Relaxed surfaces of Cs2C13B3 (Pmm2)

Miller indices refer to the conventional cell with roughly a = 5.1 Å, b = 6.1 Å, c = 8.8 Å. A slab's termination, or an adsorbate's site, needn't be the most stable one. Unless it was free, the lattice is the bulk crystal's, which may come from another functional.

A (010) slab (12 B, 52 C and 8 Cs atoms), relaxed in r2SCAN with the first 4 atoms held:
72
Lattice="8.8507 0 0 0 10.2086 0 0 0 28.4917" pbc="T T F"
Cs 0.014 0 14.246
Cs 4.399 2.552 14.246
Cs 0.014 5.104 14.246
Cs 4.399 7.656 14.246
Cs 0.108 2.569 8.521
Cs 4.392 7.685 8.471
C 1.391 0.023 11.199
B 2.934 0.025 11.209
C 5.884 0.024 11.213
C 7.348 0.022 11.205
C 3.72 1.326 11.196
C 5.153 1.304 11.195
C 3.02 2.573 11.218
C 5.853 2.573 11.215
C 3.72 3.821 11.196
C 5.153 3.843 11.195
C 1.391 5.124 11.197
B 2.934 5.122 11.207
C 5.884 5.124 11.212
C 7.348 5.124 11.204
C 0.672 6.343 11.162
C 8.092 6.348 11.167
C 3.72 6.427 11.236
C 5.158 6.403 11.236
B 1.455 7.678 11.176
C 3.017 7.678 11.234
C 5.861 7.678 11.231
B 7.36 7.678 11.177
C 3.72 8.929 11.239
C 0.672 9.012 11.161
C 5.158 8.953 11.238
C 8.092 9.007 11.166
C 0.675 1.246 11.275
C 8.089 1.249 11.271
B 1.463 2.574 11.313
B 7.349 2.573 11.299
C 0.675 3.9 11.272
C 8.089 3.898 11.268
C 0.675 6.351 17.217
C 8.089 6.353 17.22
B 1.463 7.678 17.179
B 7.349 7.678 17.193
C 0.675 9.005 17.22
C 8.089 9.002 17.223
C 1.391 0.02 17.295
B 2.934 0.018 17.285
C 5.884 0.019 17.28
C 7.348 0.02 17.288
C 0.672 1.239 17.33
C 8.092 1.244 17.325
C 3.72 1.322 17.256
C 5.158 1.299 17.256
B 1.455 2.573 17.316
C 3.017 2.573 17.257
C 5.861 2.573 17.261
B 7.36 2.573 17.315
C 3.72 3.825 17.253
C 5.158 3.848 17.254
C 0.672 3.908 17.331
C 8.092 3.903 17.326
C 1.391 5.127 17.293
B 2.934 5.129 17.283
C 5.884 5.128 17.278
C 7.348 5.127 17.287
C 3.72 6.43 17.296
C 5.153 6.409 17.297
C 3.02 7.678 17.273
C 5.853 7.678 17.277
C 3.72 8.926 17.295
C 5.153 8.947 17.296
Cs 4.392 2.581 20.021
Cs 0.108 7.673 19.971

A (010) slab (6 B, 26 C and 4 Cs atoms), relaxed in r2SCAN with the first 18 atoms held:
36
Lattice="5.1043 0 0 0 8.8507 0 0 0 25.4638" pbc="T T F"
Cs 0 0.014 11.218
Cs 2.552 4.399 11.218
C 1.223 0.69 14.246
C 3.882 0.69 14.246
C 0 1.409 14.246
B 2.552 1.475 14.246
B 0 2.951 14.246
C 2.552 3.035 14.246
C 1.303 3.737 14.246
C 3.801 3.737 14.246
C 1.281 5.172 14.246
C 3.824 5.172 14.246
C 0 5.9 14.246
C 2.552 5.874 14.246
C 0 7.364 14.246
B 2.552 7.372 14.246
C 1.226 8.108 14.246
C 3.878 8.108 14.246
C 1.215 0.686 8.167
C 3.89 0.686 8.167
C 0 1.403 8.16
B 2.552 1.477 8.153
B 0 2.959 8.161
C 2.552 3.06 8.165
C 1.308 3.749 8.177
C 3.796 3.749 8.177
C 1.283 5.185 8.191
C 3.822 5.185 8.191
C 0 5.911 8.206
C 2.552 5.879 8.2
C 0 7.368 8.189
B 2.552 7.38 8.19
C 1.222 8.116 8.182
C 3.883 8.116 8.182
Cs 0 0.035 17.073
Cs 2.552 4.373 17.074
